Relaxed structures from a DFT study of SiF4 adsorbed on bare C54-TiSi2(001)

They can include metastable forms and reference structures, such as a clean host or a free molecule. Learned potentials proposed many of the starting structures, and made any amorphous part.

A slab (4 F, 65 Si and 32 Ti atoms), relaxed in r2SCAN+rVV10 with the first 48 atoms held:
101
Lattice="12.5473 0 0 -1.763 12.492 0 0 0 23" pbc="T T F"
Si 4.962 0.254 5
Ti 2.242 0.781 5
Si 12.07 1.307 5
Si 9.447 1.816 5
Ti 6.727 2.342 5
Si 4.008 2.869 5
Si 1.384 3.377 5
Ti 11.212 3.904 5
Si 8.493 4.43 5
Si 5.869 4.939 5
Ti 3.15 5.465 5
Si 0.43 5.992 5
Si 10.354 6.5 5
Ti 7.635 7.027 5
Si 4.915 7.553 5
Si 2.292 8.062 5
Ti -0.428 8.588 5
Si 9.4 9.115 5
Si 6.776 9.623 5
Ti 4.057 10.15 5
Si 1.337 10.676 5
Si -1.286 11.184 5
Ti 8.542 11.711 5
Si 5.822 12.238 5
Ti 0 0 7.127
Si 9.828 0.527 7.127
Si 7.204 1.035 7.127
Ti 4.485 1.562 7.127
Si 1.765 2.088 7.127
Si 11.689 2.596 7.127
Ti 8.97 3.123 7.127
Si 6.25 3.65 7.127
Si 3.627 4.158 7.127
Ti 0.907 4.684 7.127
Si 10.735 5.211 7.127
Si 8.112 5.719 7.127
Ti 5.392 6.246 7.127
Si 2.673 6.773 7.127
Si 0.049 7.281 7.127
Ti 9.877 7.808 7.127
Si 7.157 8.334 7.127
Si 4.534 8.842 7.127
Ti 1.815 9.369 7.127
Si -0.905 9.896 7.127
Si 9.019 10.404 7.127
Ti 6.299 10.931 7.127
Si 3.58 11.457 7.127
Si 0.956 11.965 7.127
Si 0.931 1.033 9.234
Si 5.27 2.687 9.213
Si -0.034 3.67 9.24
Ti 3.594 7.811 9.245
Ti 8.104 9.374 9.235
Si 3.554 0.571 9.35
Si 8.178 1.986 9.257
Ti 2.683 3.118 9.252
Si 9.825 4.227 9.33
Ti 7.176 4.682 9.343
Si 4.439 5.271 9.265
Si 1.84 5.676 9.277
Ti 11.657 6.252 9.269
Si 8.937 6.821 9.296
Si 6.335 7.274 9.253
Si 0.904 8.276 9.264
Si 10.834 8.827 9.271
Si 5.362 9.899 9.25
Si 2.766 10.373 9.298
Ti 0.062 10.901 9.342
Si 9.872 11.439 9.251
Si 7.236 11.901 9.309
Ti 6.259 0.017 9.368
Ti 10.763 1.553 9.36
Si 6.721 2.438 11.039
Ti 0.383 2.327 11.339
Si -0.339 4.854 11.344
Si 6.658 6.113 11.347
Si 11.351 0.079 11.351
Si 10.367 3.094 11.382
Ti 4.778 4.03 11.41
Si 4.127 6.613 11.41
Ti 1.419 6.915 11.403
Si 11.193 7.632 11.395
Si 8.581 8.166 11.401
Ti 5.908 8.586 11.39
Si 0.595 9.354 11.404
Ti 10.419 10.155 11.388
Si 7.712 10.593 11.44
Si 5.111 10.998 11.41
Ti 2.148 11.627 11.4
Si -0.436 12.447 11.362
Ti 8.533 0.646 11.534
Si 3.12 1.902 11.514
Si 2.14 4.245 11.456
Ti 9.495 5.632 11.514
Si 3.189 9.068 11.451
Si 5.911 0.494 12.111
F 9.024 1.364 13.399
F 9.349 4.952 13.411
Si 9.245 3.136 13.47
F 7.721 3.3 13.912
F 10.195 3.058 14.735

A slab (4 F, 65 Si and 32 Ti atoms), relaxed in r2SCAN+rVV10 with the first 48 atoms held:
101
Lattice="12.5473 0 0 -1.763 12.492 0 0 0 23" pbc="T T F"
Si 4.962 0.254 5
Ti 2.242 0.781 5
Si 12.07 1.307 5
Si 9.447 1.816 5
Ti 6.727 2.342 5
Si 4.008 2.869 5
Si 1.384 3.377 5
Ti 11.212 3.904 5
Si 8.493 4.43 5
Si 5.869 4.939 5
Ti 3.15 5.465 5
Si 0.43 5.992 5
Si 10.354 6.5 5
Ti 7.635 7.027 5
Si 4.915 7.553 5
Si 2.292 8.062 5
Ti -0.428 8.588 5
Si 9.4 9.115 5
Si 6.776 9.623 5
Ti 4.057 10.15 5
Si 1.337 10.676 5
Si -1.286 11.184 5
Ti 8.542 11.711 5
Si 5.822 12.238 5
Ti 0 0 7.127
Si 9.828 0.527 7.127
Si 7.204 1.035 7.127
Ti 4.485 1.562 7.127
Si 1.765 2.088 7.127
Si 11.689 2.596 7.127
Ti 8.97 3.123 7.127
Si 6.25 3.65 7.127
Si 3.627 4.158 7.127
Ti 0.907 4.684 7.127
Si 10.735 5.211 7.127
Si 8.112 5.719 7.127
Ti 5.392 6.246 7.127
Si 2.673 6.773 7.127
Si 0.049 7.281 7.127
Ti 9.877 7.808 7.127
Si 7.157 8.334 7.127
Si 4.534 8.842 7.127
Ti 1.815 9.369 7.127
Si -0.905 9.896 7.127
Si 9.019 10.404 7.127
Ti 6.299 10.931 7.127
Si 3.58 11.457 7.127
Si 0.956 11.965 7.127
Ti 2.71 3.126 9.244
Si 9.878 4.194 9.225
Ti -0.873 6.248 9.245
Ti 8.087 9.377 9.245
Ti 4.504 12.488 9.248
Si 3.533 0.572 9.289
Si 0.931 1.078 9.289
Si 8.067 2.047 9.281
Si 5.434 2.548 9.286
Si -0.024 3.669 9.322
Ti 7.182 4.686 9.33
Si 4.484 5.181 9.259
Si 1.856 5.675 9.286
Si 8.934 6.821 9.292
Si 6.304 7.315 9.262
Ti 3.604 7.805 9.342
Si 0.903 8.305 9.257
Si 10.821 8.803 9.286
Si 5.358 9.944 9.292
Si 2.723 10.432 9.258
Ti 0.016 10.932 9.319
Si 9.851 11.447 9.279
Si 7.242 11.945 9.325
Ti 10.766 1.55 9.361
Si 10.249 3.098 11.291
Si 5.788 1.21 11.427
Si 3.15 1.889 11.428
Si 7.699 3.214 11.38
Ti 5.014 3.862 11.393
Si 2.255 4.36 11.428
Si -0.436 5.034 11.446
Ti 9.364 5.497 11.392
Si 6.676 6.187 11.38
Si 4.139 6.301 11.385
Ti 1.425 6.989 11.394
Si 11.208 7.476 11.427
Si 8.541 8.159 11.444
Ti 5.795 8.638 11.4
Si 3.086 9.316 11.376
Si 0.546 9.441 11.373
Ti 10.4 10.123 11.391
Si 7.712 10.589 11.444
Si 4.941 11.243 11.44
Ti 2.184 11.741 11.399
Si -0.54 12.355 11.37
Si 11.246 0.124 11.559
Ti 8.495 0.746 11.553
Ti 0.45 2.393 11.56
F 9.113 0.684 13.494
F -0.032 1.971 13.496
Si 10.875 1.164 13.657
F 10.34 2.583 14.184
F 11.206 0.291 14.935

A slab (4 F, 65 Si and 32 Ti atoms), relaxed in r2SCAN+rVV10 with the first 48 atoms held:
101
Lattice="12.5473 0 0 -1.763 12.492 0 0 0 23" pbc="T T F"
Si 4.962 0.254 5
Ti 2.242 0.781 5
Si 12.07 1.307 5
Si 9.447 1.816 5
Ti 6.727 2.342 5
Si 4.008 2.869 5
Si 1.384 3.377 5
Ti 11.212 3.904 5
Si 8.493 4.43 5
Si 5.869 4.939 5
Ti 3.15 5.465 5
Si 0.43 5.992 5
Si 10.354 6.5 5
Ti 7.635 7.027 5
Si 4.915 7.553 5
Si 2.292 8.062 5
Ti -0.428 8.588 5
Si 9.4 9.115 5
Si 6.776 9.623 5
Ti 4.057 10.15 5
Si 1.337 10.676 5
Si -1.286 11.184 5
Ti 8.542 11.711 5
Si 5.822 12.238 5
Ti 0 0 7.127
Si 9.828 0.527 7.127
Si 7.204 1.035 7.127
Ti 4.485 1.562 7.127
Si 1.765 2.088 7.127
Si 11.689 2.596 7.127
Ti 8.97 3.123 7.127
Si 6.25 3.65 7.127
Si 3.627 4.158 7.127
Ti 0.907 4.684 7.127
Si 10.735 5.211 7.127
Si 8.112 5.719 7.127
Ti 5.392 6.246 7.127
Si 2.673 6.773 7.127
Si 0.049 7.281 7.127
Ti 9.877 7.808 7.127
Si 7.157 8.334 7.127
Si 4.534 8.842 7.127
Ti 1.815 9.369 7.127
Si -0.905 9.896 7.127
Si 9.019 10.404 7.127
Ti 6.299 10.931 7.127
Si 3.58 11.457 7.127
Si 0.956 11.965 7.127
Ti 6.241 0.03 9.229
Ti 2.7 3.114 9.242
Si 9.877 4.161 9.244
Ti -0.857 6.234 9.241
Si 9.062 6.719 9.235
Si 6.231 7.411 9.185
Si 0.914 8.301 9.248
Si 7.217 11.966 9.246
Si 3.522 0.561 9.28
Si 0.894 1.067 9.254
Ti 10.749 1.559 9.312
Si 8.007 2.126 9.252
Si 5.401 2.586 9.306
Si -0.028 3.692 9.283
Si 4.426 5.163 9.272
Si 10.811 8.774 9.346
Si 5.337 10 9.284
Si 2.703 10.428 9.259
Ti 0.009 10.937 9.325
Si 9.858 11.428 9.273
Ti 7.123 4.737 9.381
Si 1.884 5.682 9.354
Ti 3.642 7.789 9.38
Ti 8.081 9.345 9.386
Si 7.551 6.876 11.137
Si 10.17 2.988 11.345
Si 5.08 6.304 11.279
Si 11.239 0.087 11.393
Ti 8.522 0.824 11.353
Si 5.808 1.196 11.446
Si 3.033 1.794 11.398
Ti 0.3 2.369 11.383
Si 7.654 3.256 11.373
Si -0.286 5.063 11.415
Ti 9.581 5.448 11.41
Ti 1.464 7.026 11.448
Ti 5.801 8.763 11.399
Si 3.08 9.322 11.351
Si 0.529 9.408 11.354
Ti 10.436 10.144 11.414
Si 7.469 10.874 11.408
Ti 2.164 11.734 11.393
Si -0.537 12.446 11.384
Ti 4.81 3.773 11.52
Si 2.153 4.201 11.452
Si 11.337 7.44 11.499
Si 4.882 11.352 11.462
Si 8.36 8.857 12.174
F 2.414 6.609 13.168
F 4.697 3.924 13.545
Si 3.513 5.229 13.453
F 4.452 6.19 14.321
F 2.526 4.559 14.513

A slab (4 F, 65 Si and 32 Ti atoms), relaxed in r2SCAN+rVV10 with the first 48 atoms held:
101
Lattice="12.5473 0 0 -1.763 12.492 0 0 0 23" pbc="T T F"
Si 4.962 0.254 5
Ti 2.242 0.781 5
Si 12.07 1.307 5
Si 9.447 1.816 5
Ti 6.727 2.342 5
Si 4.008 2.869 5
Si 1.384 3.377 5
Ti 11.212 3.904 5
Si 8.493 4.43 5
Si 5.869 4.939 5
Ti 3.15 5.465 5
Si 0.43 5.992 5
Si 10.354 6.5 5
Ti 7.635 7.027 5
Si 4.915 7.553 5
Si 2.292 8.062 5
Ti -0.428 8.588 5
Si 9.4 9.115 5
Si 6.776 9.623 5
Ti 4.057 10.15 5
Si 1.337 10.676 5
Si -1.286 11.184 5
Ti 8.542 11.711 5
Si 5.822 12.238 5
Ti 0 0 7.127
Si 9.828 0.527 7.127
Si 7.204 1.035 7.127
Ti 4.485 1.562 7.127
Si 1.765 2.088 7.127
Si 11.689 2.596 7.127
Ti 8.97 3.123 7.127
Si 6.25 3.65 7.127
Si 3.627 4.158 7.127
Ti 0.907 4.684 7.127
Si 10.735 5.211 7.127
Si 8.112 5.719 7.127
Ti 5.392 6.246 7.127
Si 2.673 6.773 7.127
Si 0.049 7.281 7.127
Ti 9.877 7.808 7.127
Si 7.157 8.334 7.127
Si 4.534 8.842 7.127
Ti 1.815 9.369 7.127
Si -0.905 9.896 7.127
Si 9.019 10.404 7.127
Ti 6.299 10.931 7.127
Si 3.58 11.457 7.127
Si 0.956 11.965 7.127
Ti 6.28 0.004 9.248
Ti 2.697 3.115 9.245
Ti 11.657 6.245 9.245
Si 0.907 8.298 9.225
Ti 8.073 9.366 9.244
Si 3.542 0.547 9.325
Si 0.933 1.045 9.279
Ti 10.768 1.561 9.319
Si 8.061 2.06 9.257
Si 5.426 2.548 9.293
Si -0.037 3.69 9.286
Si 9.881 4.187 9.258
Ti 7.181 4.687 9.342
Si 4.48 5.177 9.262
Si 1.85 5.671 9.291
Si 8.928 6.817 9.286
Si 6.3 7.311 9.259
Ti 3.602 7.807 9.33
Si 10.808 8.823 9.322
Si 5.35 9.944 9.286
Si 2.718 10.445 9.281
Si 9.853 11.414 9.289
Si 7.252 11.921 9.29
Ti 0.018 10.942 9.36
Si 0.534 9.395 11.29
Si 11.324 0.138 11.37
Ti 8.599 0.751 11.399
Si 5.844 1.248 11.44
Si 3.07 1.903 11.443
Ti 0.384 2.369 11.391
Si 10.237 3.051 11.373
Si 7.697 3.176 11.376
Ti 4.988 3.854 11.4
Si 2.243 4.333 11.444
Si -0.424 5.016 11.426
Ti 9.358 5.503 11.394
Si 6.644 6.19 11.385
Si 4.107 6.305 11.38
Ti 1.42 6.995 11.392
Si 11.219 7.458 11.446
Si 8.529 8.133 11.429
Ti 5.77 8.63 11.393
Si 3.085 9.279 11.38
Si 7.634 10.603 11.428
Si 4.996 11.281 11.427
Ti 10.334 10.099 11.56
Ti 2.289 11.746 11.552
Si -0.462 12.368 11.558
F 10.815 10.521 13.495
F 1.671 11.807 13.495
Si -0.091 11.327 13.656
F 0.443 9.907 14.182
F -0.422 12.199 14.935

A slab (64 Si and 32 Ti atoms), relaxed in r2SCAN+rVV10 with the first 48 atoms held:
96
Lattice="12.5473 0 0 -1.763 12.492 0 0 0 23" pbc="T T F"
Si 4.962 0.254 5
Ti 2.242 0.781 5
Si 12.07 1.307 5
Si 9.447 1.816 5
Ti 6.727 2.342 5
Si 4.008 2.869 5
Si 1.384 3.377 5
Ti 11.212 3.904 5
Si 8.493 4.43 5
Si 5.869 4.939 5
Ti 3.15 5.465 5
Si 0.43 5.992 5
Si 10.354 6.5 5
Ti 7.635 7.027 5
Si 4.915 7.553 5
Si 2.292 8.062 5
Ti -0.428 8.588 5
Si 9.4 9.115 5
Si 6.776 9.623 5
Ti 4.057 10.15 5
Si 1.337 10.676 5
Si -1.286 11.184 5
Ti 8.542 11.711 5
Si 5.822 12.238 5
Ti 0 0 7.127
Si 9.828 0.527 7.127
Si 7.204 1.035 7.127
Ti 4.485 1.562 7.127
Si 1.765 2.088 7.127
Si 11.689 2.596 7.127
Ti 8.97 3.123 7.127
Si 6.25 3.65 7.127
Si 3.627 4.158 7.127
Ti 0.907 4.684 7.127
Si 10.735 5.211 7.127
Si 8.112 5.719 7.127
Ti 5.392 6.246 7.127
Si 2.673 6.773 7.127
Si 0.049 7.281 7.127
Ti 9.877 7.808 7.127
Si 7.157 8.334 7.127
Si 4.534 8.842 7.127
Ti 1.815 9.369 7.127
Si -0.905 9.896 7.127
Si 9.019 10.404 7.127
Ti 6.299 10.931 7.127
Si 3.58 11.457 7.127
Si 0.956 11.965 7.127
Si 0.927 1.037 9.24
Si 8.153 2.03 9.248
Si 5.288 2.674 9.229
Ti 8.109 9.363 9.229
Si 5.363 9.902 9.25
Ti 10.756 1.555 9.349
Ti 2.688 3.121 9.253
Si -0.033 3.67 9.25
Si 9.866 4.179 9.305
Ti 7.182 4.681 9.33
Si 4.445 5.266 9.262
Si 1.839 5.67 9.273
Ti 11.654 6.241 9.276
Si 8.945 6.805 9.287
Si 6.337 7.27 9.256
Ti 3.6 7.812 9.25
Si 0.911 8.273 9.268
Si 10.844 8.814 9.272
Si 2.77 10.381 9.312
Ti 0.063 10.901 9.347
Si 9.885 11.425 9.255
Si 7.248 11.895 9.301
Ti 6.268 0.022 9.388
Si 3.553 0.577 9.359
Si 6.748 2.495 11.099
Ti 0.296 2.312 11.347
Si 11.308 0.053 11.371
Ti 8.602 0.71 11.43
Si 10.022 3.038 11.416
Ti 4.743 4.016 11.397
Si -0.437 4.826 11.356
Ti 9.472 5.585 11.424
Si 6.672 6.097 11.36
Si 4.157 6.612 11.418
Ti 1.434 6.899 11.391
Si 11.204 7.591 11.411
Si 8.586 8.181 11.413
Ti 5.916 8.587 11.385
Si 0.613 9.348 11.412
Ti 10.447 10.14 11.388
Si 5.212 11.011 11.414
Ti 2.167 11.662 11.417
Si -0.465 12.446 11.361
Si 3.038 1.91 11.535
Si 2.058 4.223 11.457
Si 3.195 9.081 11.455
Si 7.758 10.568 11.458
Si 6.016 0.486 12.151

A slab (4 F, 65 Si and 32 Ti atoms), relaxed in rev-vdW-DF2 with the first 48 atoms held:
101
Lattice="12.6175 0 0 -1.7729 12.5619 0 0 0 23.1288" pbc="T T F"
Si 4.99 0.255 5.028
Ti 2.255 0.785 5.028
Si 12.138 1.314 5.028
Si 9.5 1.826 5.028
Ti 6.765 2.355 5.028
Si 4.03 2.885 5.028
Si 1.392 3.396 5.028
Ti 11.275 3.926 5.028
Si 8.541 4.455 5.028
Si 5.902 4.967 5.028
Ti 3.168 5.496 5.028
Si 0.432 6.026 5.028
Si 10.412 6.536 5.028
Ti 7.678 7.066 5.028
Si 4.942 7.595 5.028
Si 2.305 8.107 5.028
Ti -0.43 8.636 5.028
Si 9.453 9.166 5.028
Si 6.814 9.677 5.028
Ti 4.08 10.207 5.028
Si 1.344 10.736 5.028
Si -1.293 11.247 5.028
Ti 8.59 11.777 5.028
Si 5.855 12.306 5.028
Ti 0 0 7.167
Si 9.883 0.53 7.167
Si 7.244 1.041 7.167
Ti 4.51 1.571 7.167
Si 1.775 2.1 7.167
Si 11.755 2.611 7.167
Ti 9.02 3.141 7.167
Si 6.285 3.67 7.167
Si 3.647 4.181 7.167
Ti 0.912 4.71 7.167
Si 10.795 5.24 7.167
Si 8.157 5.751 7.167
Ti 5.422 6.281 7.167
Si 2.688 6.811 7.167
Si 0.049 7.322 7.167
Ti 9.932 7.852 7.167
Si 7.197 8.381 7.167
Si 4.559 8.892 7.167
Ti 1.825 9.421 7.167
Si -0.91 9.951 7.167
Si 9.069 10.462 7.167
Ti 6.334 10.992 7.167
Si 3.6 11.521 7.167
Si 0.961 12.032 7.167
Si 0.932 1.035 9.288
Si 8.229 1.995 9.304
Si 5.304 2.678 9.276
Ti 2.698 3.134 9.306
Si -0.031 3.694 9.289
Si 4.476 5.293 9.309
Si 1.841 5.713 9.326
Ti 11.722 6.288 9.319
Si 8.995 6.859 9.344
Si 6.36 7.308 9.305
Ti 3.614 7.858 9.309
Si 0.915 8.335 9.313
Si 10.881 8.878 9.319
Ti 8.146 9.425 9.288
Si 5.398 9.958 9.301
Si 2.771 10.444 9.336
Si 9.931 11.51 9.304
Ti 6.298 0.012 9.411
Si 3.588 0.568 9.393
Ti 10.826 1.56 9.407
Si 9.87 4.244 9.387
Ti 7.22 4.705 9.385
Ti 0.053 10.968 9.386
Si 7.274 11.966 9.357
Si 6.8 2.493 11.121
Si 11.427 0.099 11.422
Ti 0.409 2.351 11.388
Si 10.431 3.08 11.446
Si -0.35 4.89 11.412
Si 6.709 6.129 11.413
Ti 5.925 8.623 11.43
Ti 10.456 10.209 11.439
Si -0.425 12.512 11.436
Ti 4.81 4.038 11.462
Si 2.159 4.322 11.488
Si 4.144 6.593 11.452
Ti 1.413 6.977 11.452
Si 11.25 7.67 11.461
Si 8.615 8.195 11.466
Si 3.178 9.169 11.495
Si 0.56 9.432 11.461
Si 7.748 10.658 11.502
Si 5.15 11.064 11.482
Ti 2.163 11.695 11.453
Ti 8.589 0.651 11.579
Si 3.2 1.892 11.562
Ti 9.546 5.655 11.564
Si 5.934 0.514 12.15
F 9.088 1.32 13.475
Si 9.313 3.116 13.545
F 9.407 4.973 13.462
F 7.782 3.287 14.015
F 10.28 3.053 14.817

A slab (4 F, 65 Si and 32 Ti atoms), relaxed in vdW-DF2 with the first 48 atoms held:
101
Lattice="12.8861 0 0 -1.8106 12.8293 0 0 0 23.621" pbc="T T F"
Si 5.096 0.261 5.135
Ti 2.303 0.802 5.135
Si 12.396 1.342 5.135
Si 9.702 1.865 5.135
Ti 6.909 2.405 5.135
Si 4.116 2.946 5.135
Si 1.421 3.468 5.135
Ti 11.515 4.009 5.135
Si 8.722 4.55 5.135
Si 6.028 5.072 5.135
Ti 3.235 5.613 5.135
Si 0.442 6.154 5.135
Si 10.634 6.676 5.135
Ti 7.841 7.217 5.135
Si 5.048 7.757 5.135
Si 2.354 8.28 5.135
Ti -0.44 8.82 5.135
Si 9.654 9.361 5.135
Si 6.959 9.883 5.135
Ti 4.166 10.424 5.135
Si 1.373 10.964 5.135
Si -1.321 11.486 5.135
Ti 8.773 12.027 5.135
Si 5.979 12.568 5.135
Ti 0 0 7.319
Si 10.093 0.541 7.319
Si 7.399 1.063 7.319
Ti 4.606 1.604 7.319
Si 1.813 2.144 7.319
Si 12.005 2.666 7.319
Ti 9.212 3.207 7.319
Si 6.419 3.749 7.319
Si 3.725 4.27 7.319
Ti 0.931 4.811 7.319
Si 11.025 5.352 7.319
Si 8.331 5.873 7.319
Ti 5.538 6.415 7.319
Si 2.745 6.956 7.319
Si 0.05 7.478 7.319
Ti 10.144 8.019 7.319
Si 7.35 8.559 7.319
Si 4.656 9.081 7.319
Ti 1.864 9.622 7.319
Si -0.929 10.163 7.319
Si 9.262 10.685 7.319
Ti 6.469 11.226 7.319
Si 3.677 11.766 7.319
Si 0.982 12.288 7.319
Si 1.884 5.865 9.423
Ti 8.309 9.642 9.448
Si 0.97 1.02 9.46
Si 5.412 2.73 9.457
Si -0.014 3.789 9.483
Si 4.551 5.416 9.503
Ti 11.974 6.413 9.518
Si 9.186 7.044 9.531
Si 6.516 7.423 9.492
Ti 3.7 8.048 9.522
Si 0.942 8.491 9.511
Si 11.127 9.053 9.49
Si 5.516 10.187 9.492
Si 2.836 10.672 9.518
Si 10.132 11.777 9.477
Si 7.43 12.22 9.538
Si 3.677 0.598 9.554
Ti 11.048 1.612 9.629
Si 8.395 2.065 9.57
Ti 2.749 3.202 9.56
Si 10.049 4.349 9.614
Ti 7.377 4.814 9.552
Ti 0.065 11.169 9.589
Ti 4.634 12.827 9.602
Si 6.811 2.411 11.367
Ti 0.376 2.33 11.547
Ti 4.834 4.093 11.621
Ti 1.631 7.064 11.59
Ti 6.106 8.78 11.596
Ti 10.712 10.438 11.591
Ti 2.189 11.966 11.627
Si 11.673 0.055 11.653
Si 10.819 3.388 11.733
Si -0.061 4.945 11.665
Si 6.775 6.194 11.656
Si 4.336 6.71 11.715
Si 11.299 7.878 11.691
Si 8.787 8.498 11.738
Si 0.607 9.475 11.743
Si 3.24 9.524 11.722
Si 7.946 10.892 11.736
Si 5.36 11.238 11.744
Si -0.507 12.74 11.654
Ti 8.759 0.634 11.788
Si 3.166 1.697 11.847
Ti 9.667 5.818 11.76
Si 2.319 3.861 12.267
Si 6.133 0.361 12.501
F 9.36 1.455 13.613
F 9.618 5.218 13.731
Si 9.58 3.301 13.789
F 8.011 3.424 14.189
F 10.47 3.208 15.129

A slab (4 F, 65 Si and 32 Ti atoms), relaxed in optB88-vdW with the first 48 atoms held:
101
Lattice="12.6778 0 0 -1.7814 12.6219 0 0 0 23.2392" pbc="T T F"
Si 5.014 0.257 5.052
Ti 2.265 0.789 5.052
Si 12.195 1.321 5.052
Si 9.545 1.835 5.052
Ti 6.797 2.366 5.052
Si 4.05 2.899 5.052
Si 1.398 3.412 5.052
Ti 11.329 3.945 5.052
Si 8.581 4.476 5.052
Si 5.93 4.99 5.052
Ti 3.183 5.522 5.052
Si 0.434 6.054 5.052
Si 10.462 6.568 5.052
Ti 7.714 7.1 5.052
Si 4.966 7.632 5.052
Si 2.316 8.146 5.052
Ti -0.433 8.677 5.052
Si 9.498 9.21 5.052
Si 6.847 9.723 5.052
Ti 4.099 10.256 5.052
Si 1.351 10.787 5.052
Si -1.299 11.3 5.052
Ti 8.631 11.833 5.052
Si 5.883 12.365 5.052
Ti 0 0 7.201
Si 9.93 0.532 7.201
Si 7.279 1.046 7.201
Ti 4.532 1.578 7.201
Si 1.783 2.11 7.201
Si 11.811 2.623 7.201
Ti 9.063 3.156 7.201
Si 6.315 3.688 7.201
Si 3.665 4.201 7.201
Ti 0.916 4.733 7.201
Si 10.847 5.265 7.201
Si 8.196 5.779 7.201
Ti 5.448 6.311 7.201
Si 2.701 6.843 7.201
Si 0.049 7.357 7.201
Ti 9.98 7.889 7.201
Si 7.231 8.421 7.201
Si 4.581 8.934 7.201
Ti 1.834 9.466 7.201
Si -0.914 9.999 7.201
Si 9.113 10.512 7.201
Ti 6.364 11.045 7.201
Si 3.617 11.576 7.201
Si 0.966 12.089 7.201
Si 0.94 1.032 9.321
Si 5.325 2.7 9.311
Ti 2.712 3.147 9.341
Si -0.027 3.712 9.324
Si 6.395 7.336 9.343
Ti 3.63 7.9 9.347
Ti 8.184 9.475 9.322
Si 5.419 10.014 9.34
Si 9.981 11.568 9.341
Si 3.608 0.585 9.442
Si 8.259 2.02 9.366
Si 9.9 4.274 9.433
Ti 7.251 4.734 9.422
Si 4.489 5.325 9.351
Si 1.853 5.726 9.359
Ti 11.782 6.315 9.361
Si 9.039 6.901 9.383
Si 0.925 8.365 9.355
Si 10.939 8.918 9.355
Si 2.786 10.492 9.383
Ti 0.061 11.011 9.439
Si 7.305 12.024 9.396
Ti 6.324 0.008 9.453
Ti 10.87 1.569 9.46
Si 6.772 2.459 11.172
Ti 0.37 2.338 11.41
Si 11.482 0.075 11.473
Si 10.492 3.146 11.498
Ti 4.805 4.064 11.493
Si -0.312 4.895 11.456
Si 6.724 6.153 11.461
Si 4.194 6.662 11.514
Ti 1.456 6.977 11.474
Si 11.29 7.722 11.504
Si 8.659 8.249 11.507
Ti 5.973 8.668 11.459
Si 0.591 9.426 11.526
Ti 10.517 10.255 11.466
Si 7.798 10.718 11.547
Si 5.217 11.107 11.541
Ti 2.152 11.755 11.489
Si -0.445 12.579 11.485
Ti 8.627 0.657 11.618
Si 3.168 1.912 11.642
Si 2.16 4.204 11.63
Ti 9.591 5.701 11.602
Si 3.209 9.233 11.553
Si 5.978 0.459 12.235
F 9.131 1.374 13.496
F 9.453 5.035 13.51
Si 9.353 3.174 13.58
F 7.814 3.343 14.021
F 10.296 3.103 14.871

The free adsorbate (4 F and 1 Si atoms), relaxed in optB88-vdW:
5
pbc="F F F"
Si 0 0 -0.001
F -0.142 -1.128 -1.087
F -1.412 0.624 0.295
F 0.585 -0.617 1.322
F 0.969 1.121 -0.529

A slab (64 Si and 32 Ti atoms), relaxed in vdW-DF2 with the first 48 atoms held:
96
Lattice="12.8861 0 0 -1.8106 12.8293 0 0 0 23.621" pbc="T T F"
Si 5.096 0.261 5.135
Ti 2.303 0.802 5.135
Si 12.396 1.342 5.135
Si 9.702 1.865 5.135
Ti 6.909 2.405 5.135
Si 4.116 2.946 5.135
Si 1.421 3.468 5.135
Ti 11.515 4.009 5.135
Si 8.722 4.55 5.135
Si 6.028 5.072 5.135
Ti 3.235 5.613 5.135
Si 0.442 6.154 5.135
Si 10.634 6.676 5.135
Ti 7.841 7.217 5.135
Si 5.048 7.757 5.135
Si 2.354 8.28 5.135
Ti -0.44 8.82 5.135
Si 9.654 9.361 5.135
Si 6.959 9.883 5.135
Ti 4.166 10.424 5.135
Si 1.373 10.964 5.135
Si -1.321 11.486 5.135
Ti 8.773 12.027 5.135
Si 5.979 12.568 5.135
Ti 0 0 7.319
Si 10.093 0.541 7.319
Si 7.399 1.063 7.319
Ti 4.606 1.604 7.319
Si 1.813 2.144 7.319
Si 12.005 2.666 7.319
Ti 9.212 3.207 7.319
Si 6.419 3.749 7.319
Si 3.725 4.27 7.319
Ti 0.931 4.811 7.319
Si 11.025 5.352 7.319
Si 8.331 5.873 7.319
Ti 5.538 6.415 7.319
Si 2.745 6.956 7.319
Si 0.05 7.478 7.319
Ti 10.144 8.019 7.319
Si 7.35 8.559 7.319
Si 4.656 9.081 7.319
Ti 1.864 9.622 7.319
Si -0.929 10.163 7.319
Si 9.262 10.685 7.319
Ti 6.469 11.226 7.319
Si 3.677 11.766 7.319
Si 0.982 12.288 7.319
Si 1.888 5.831 9.399
Si 9.179 6.93 9.448
Si 0.977 0.999 9.485
Si 8.343 2.143 9.5
Si 5.405 2.729 9.475
Ti 2.735 3.208 9.53
Si -0.034 3.787 9.485
Si 10.126 4.26 9.543
Ti 7.371 4.789 9.497
Si 4.557 5.449 9.493
Si 6.555 7.42 9.549
Si 1.013 8.457 9.466
Si 11.081 9.085 9.456
Si 10.139 11.811 9.48
Si 7.408 12.237 9.493
Ti 6.442 0.022 9.627
Si 3.655 0.617 9.551
Ti 11.039 1.614 9.557
Ti -0.879 6.435 9.58
Ti 3.68 8.081 9.55
Ti 8.363 9.575 9.597
Si 5.497 10.201 9.578
Si 2.885 10.692 9.56
Ti 0.063 11.132 9.637
Si 6.861 2.591 11.391
Ti 0.26 2.321 11.549
Ti 8.842 0.809 11.629
Ti 4.749 4.132 11.59
Ti 9.384 5.568 11.598
Ti 1.716 6.95 11.581
Si 10.272 7.893 11.575
Si -0.178 8.851 11.588
Ti 10.613 10.466 11.598
Si 11.644 0.106 11.662
Si -0.37 4.877 11.658
Si 6.744 6.099 11.705
Ti 6.204 8.777 11.661
Si 2.313 9.544 11.698
Si 7.948 11.194 11.703
Ti 2.344 12.156 11.673
Si -0.495 12.714 11.668
Si 10.419 3.188 11.768
Si 4.425 6.793 11.755
Si 3.019 1.832 11.906
Si 5.339 11.25 11.852
Si 2.122 4.015 12.15
Si 6.331 0.481 12.535
Si 8.566 9.168 12.738
